Relaxed structures from a DFT study of these cases:
- a 2-atom Pd cluster on Ta(110)
- a single Pd adatom on Ta(110)
- a 3-atom Pd cluster on Ta(110)
- a 4-atom Pd cluster on Ta(110)
- a 5-atom Pd cluster on Ta(110)
- a 6-atom Pd cluster on Ta(110)

They can include metastable forms and reference structures, such as a clean host or a free molecule. Learned potentials proposed many of the starting structures, and made any amorphous part.

A slab (Pd6Ta96), relaxed in PBEsol with the first 48 atoms held:
102
Lattice="11.3674 -8.038 0 7.5783 10.7173 0 0 0 25.4016" pbc="T T F"
Ta 7.579 -5.358 1.992
Ta 10.42 -5.358 1.992
Ta 3.789 -2.68 1.992
Ta 6.631 -2.68 1.992
Ta 9.473 -2.68 1.992
Ta 12.314 -2.68 1.992
Ta 0 0 1.992
Ta 2.842 0 1.992
Ta 5.684 0 1.992
Ta 8.526 0 1.992
Ta 11.367 0 1.992
Ta 14.209 0 1.992
Ta 1.895 2.68 1.992
Ta 4.737 2.68 1.992
Ta 7.579 2.68 1.992
Ta 10.42 2.68 1.992
Ta 13.262 2.68 1.992
Ta 16.104 2.68 1.992
Ta 3.789 5.358 1.992
Ta 6.631 5.358 1.992
Ta 9.473 5.358 1.992
Ta 12.314 5.358 1.992
Ta 5.684 8.038 1.992
Ta 8.526 8.038 1.992
Ta 9.473 -6.698 4.312
Ta 5.684 -4.019 4.312
Ta 8.526 -4.019 4.312
Ta 11.367 -4.019 4.312
Ta 1.895 -1.34 4.312
Ta 4.737 -1.34 4.312
Ta 7.579 -1.34 4.312
Ta 10.42 -1.34 4.312
Ta 13.262 -1.34 4.312
Ta 0.947 1.34 4.312
Ta 3.789 1.34 4.312
Ta 6.631 1.34 4.312
Ta 9.473 1.34 4.312
Ta 12.314 1.34 4.312
Ta 15.156 1.34 4.312
Ta 2.842 4.019 4.312
Ta 5.684 4.019 4.312
Ta 8.526 4.019 4.312
Ta 11.367 4.019 4.312
Ta 14.209 4.019 4.312
Ta 4.737 6.698 4.312
Ta 7.579 6.698 4.312
Ta 10.42 6.698 4.312
Ta 6.631 9.378 4.312
Ta 10.416 -5.373 6.619
Ta 3.797 -2.66 6.646
Ta 6.644 -2.668 6.646
Ta 12.323 -2.67 6.618
Ta 2.84 0.013 6.65
Ta 5.68 -0.001 6.646
Ta 8.524 -0.022 6.65
Ta 11.368 0.009 6.607
Ta 14.228 0.029 6.558
Ta 4.735 2.69 6.612
Ta 7.575 2.666 6.623
Ta 10.411 2.678 6.605
Ta 13.245 2.694 6.594
Ta 16.085 2.653 6.562
Ta 6.634 5.347 6.607
Ta 3.797 5.364 6.602
Ta 9.475 5.357 6.604
Ta 12.312 5.377 6.616
Ta 15.146 5.361 6.609
Ta 5.697 8.026 6.59
Ta 8.524 8.025 6.587
Ta 7.577 10.708 6.614
Ta 13.254 -5.356 6.665
Ta 9.483 -2.688 6.661
Ta 13.364 -1.194 8.786
Ta 9.458 1.345 8.847
Ta 15.155 1.341 8.82
Ta 12.287 1.387 8.834
Ta 16.951 3.881 8.789
Ta 5.696 4.001 8.848
Ta 8.535 4.025 8.827
Ta 11.357 4.023 8.831
Ta 14.149 4.036 8.829
Ta 4.785 6.685 8.829
Ta 7.586 6.692 8.829
Ta 10.422 6.672 8.842
Ta 6.634 9.33 8.839
Ta 8.493 -4.087 8.93
Ta 5.678 -3.97 8.856
Ta 11.37 -4.024 8.946
Ta 14.244 -3.943 8.934
Ta 4.704 -1.279 8.94
Ta 10.477 -1.283 8.92
Ta 6.643 1.313 8.861
Ta 3.823 1.417 8.92
Ta 9.446 9.305 8.866
Ta 7.612 -1.386 8.952
Ta 0.918 1.264 8.955
Pd 10.325 -5.56 10.75
Pd 12.492 -2.539 10.748
Pd 9.645 -2.792 10.842
Pd 2.744 0.049 10.788
Pd 13.167 -5.277 10.898
Pd 11.383 -4.027 12.571
